Relaxed structures: In(101) on Ta-ended Ta2N(0001) (ε-Fe2N structure)

The metal film is strained to fit the substrate, and the learned potential PET-MAD placed it. DFT then relaxed the substrate's upper half and the film's two nearest planes, with the rest of the film rigid.

The strained film alone (52 In atoms), relaxed in r2SCAN+rVV10:
52
Lattice="7.9184 4.5717 0 -10.5579 9.1434 0 0 0 30.0288" pbc="T T F"
In -4.714 10.716 16.002
In -5.107 5.445 16.187
In -3.636 7.997 16.266
In -7.072 8.95 16.338
In -0.038 10.599 16.348
In -2.39 12.428 16.302
In 3.648 3.607 16.505
In -2.469 4.066 16.513
In 0.545 4.718 16.453
In 1.112 1.689 16.606
In 5.949 5.64 16.61
In 2.594 6.965 16.616
In -0.681 7.665 16.692
In -6.263 7.71 19.024
In -4.035 10.288 19.04
In -7.363 10.638 19.126
In 5.426 3.95 19.188
In 2.047 4.409 19.211
In -1.432 4.884 19.245
In -4.922 5.03 19.198
In 4.315 6.842 19.197
In -2.831 7.544 19.218
In -0.688 9.993 19.237
In -1.797 12.862 19.235
In -0.302 2.044 19.26
In 0.799 7.247 19.28
In 1.464 2.691 21.775
In -1.988 3.042 21.775
In 7.149 4.801 21.775
In 3.697 5.152 21.775
In 0.246 5.504 21.775
In -3.206 5.856 21.775
In -6.658 6.207 21.775
In 2.479 7.966 21.775
In -0.973 8.317 21.775
In -4.424 8.669 21.775
In -7.876 9.021 21.775
In -2.191 11.131 21.775
In -5.642 11.482 21.775
In 0.941 0.864 24.474
In 3.175 3.326 24.474
In -0.277 3.677 24.474
In -3.728 4.029 24.474
In 5.408 5.787 24.474
In 1.957 6.139 24.474
In -1.495 6.491 24.474
In -4.947 6.842 24.474
In 0.738 8.952 24.474
In -2.713 9.304 24.474
In -6.165 9.656 24.474
In -0.48 11.766 24.474
In -3.931 12.117 24.474

The substrate's slab alone (30 N and 60 Ta atoms), relaxed in r2SCAN+rVV10:
90
Lattice="7.9184 4.5717 0 -10.5579 9.1434 0 0 0 30.0288" pbc="T T F"
N 2.64 1.524 5.5
N 0.001 3.048 5.5
N 5.28 3.048 5.5
N -5.279 6.095 5.5
N 0 6.095 5.5
N 5.279 6.095 5.5
N -7.918 7.62 5.5
N -2.639 7.62 5.5
N 2.64 7.62 5.5
N -2.639 10.667 5.5
Ta 0.903 1.564 6.427
Ta -1.736 3.007 6.427
Ta 3.543 3.007 6.427
Ta -4.445 4.572 6.427
Ta 0.834 4.572 6.427
Ta 6.113 4.572 6.427
Ta -7.015 6.136 6.427
Ta -1.736 6.136 6.427
Ta 3.543 6.136 6.427
Ta -4.375 7.578 6.427
Ta 0.903 7.578 6.427
Ta -7.084 9.143 6.427
Ta -1.805 9.143 6.427
Ta -4.376 10.707 6.427
Ta -1.736 12.15 6.427
N 0 0 7.675
N -2.639 4.571 7.675
N 2.64 4.571 7.675
N -5.279 9.143 7.675
N 0 9.143 7.675
Ta -0.879 1.523 8.859
Ta -3.519 3.049 8.859
Ta 1.76 3.049 8.859
Ta -0.881 4.572 8.859
Ta 4.398 4.572 8.859
Ta -3.519 6.095 8.859
Ta 1.76 6.095 8.859
Ta -6.158 7.62 8.859
Ta -0.879 7.62 8.859
Ta -8.799 9.143 8.859
Ta -3.52 9.143 8.859
Ta 1.759 9.143 8.859
Ta -6.158 10.667 8.859
Ta -0.88 10.667 8.859
Ta -3.519 12.192 8.859
N 2.639 1.524 10.122
N 0 3.047 10.121
N 5.279 3.047 10.121
N -5.279 6.096 10.122
N 0 6.096 10.122
N 5.279 6.096 10.122
N -7.919 7.619 10.121
N -2.64 7.619 10.121
N 2.639 7.619 10.121
N -2.64 10.668 10.122
Ta 0.874 1.512 11.362
Ta -1.765 3.058 11.361
Ta 3.514 3.058 11.361
Ta -4.387 4.572 11.357
Ta 0.892 4.572 11.357
Ta 6.171 4.572 11.357
Ta -1.766 6.084 11.362
Ta 3.513 6.084 11.362
Ta -4.405 7.63 11.361
Ta 0.874 7.63 11.361
Ta -7.026 9.143 11.357
Ta -1.747 9.143 11.357
Ta -4.405 10.656 11.362
Ta 0.874 10.656 11.362
Ta -1.765 12.201 11.361
N -2.642 4.569 12.604
N 2.636 4.57 12.604
N 7.915 4.57 12.604
N -5.282 9.141 12.604
N -0.003 9.141 12.604
Ta -0.928 1.589 13.726
Ta 1.71 2.97 13.719
Ta -0.803 4.568 13.729
Ta 4.476 4.568 13.729
Ta -3.567 6.161 13.726
Ta 1.712 6.161 13.726
Ta -6.208 7.541 13.719
Ta -0.929 7.541 13.719
Ta 4.349 7.541 13.719
Ta -8.722 9.14 13.729
Ta -3.442 9.14 13.729
Ta 1.836 9.14 13.729
Ta -6.207 10.733 13.726
Ta -0.928 10.733 13.726
Ta -3.569 12.113 13.719

The strained film alone (52 In atoms), relaxed in r2SCAN+rVV10:
52
Lattice="7.9184 4.5717 0 -10.5579 9.1434 0 0 0 30.0288" pbc="T T F"
In -0.39 1.726 16.194
In 5.295 3.836 16.194
In 1.844 4.188 16.194
In -1.608 4.54 16.194
In -5.06 4.891 16.194
In 4.077 6.65 16.194
In 0.625 7.001 16.194
In -2.826 7.353 16.194
In -6.278 7.705 16.194
In -0.593 9.815 16.194
In -4.044 10.166 16.194
In -7.496 10.518 16.194
In -1.811 12.628 16.194
In 1.23 2.372 18.851
In -2.221 2.724 18.851
In 6.915 4.482 18.851
In 3.464 4.834 18.851
In 0.012 5.185 18.851
In -3.439 5.537 18.851
In 2.246 7.647 18.851
In -1.206 7.999 18.851
In -4.658 8.35 18.851
In -8.109 8.702 18.851
In 1.027 10.46 18.851
In -2.424 10.812 18.851
In -5.876 11.164 18.851
In 0.769 0.604 21.404
In 3.002 3.065 21.404
In -0.449 3.417 21.404
In -3.901 3.769 21.404
In 5.236 5.527 21.404
In 1.784 5.879 21.404
In -1.667 6.23 21.404
In -5.119 6.582 21.404
In 0.566 8.692 21.404
In -2.886 9.044 21.404
In -6.337 9.395 21.404
In -0.652 11.505 21.404
In -4.104 11.857 21.404
In -0.972 1.59 24.103
In 4.713 3.7 24.103
In 1.262 4.052 24.103
In -2.19 4.404 24.103
In 3.495 6.514 24.103
In 0.043 6.865 24.103
In -3.408 7.217 24.103
In -6.86 7.569 24.103
In 2.277 9.327 24.103
In -1.175 9.679 24.103
In -4.626 10.03 24.103
In -8.078 10.382 24.103
In -2.393 12.492 24.103
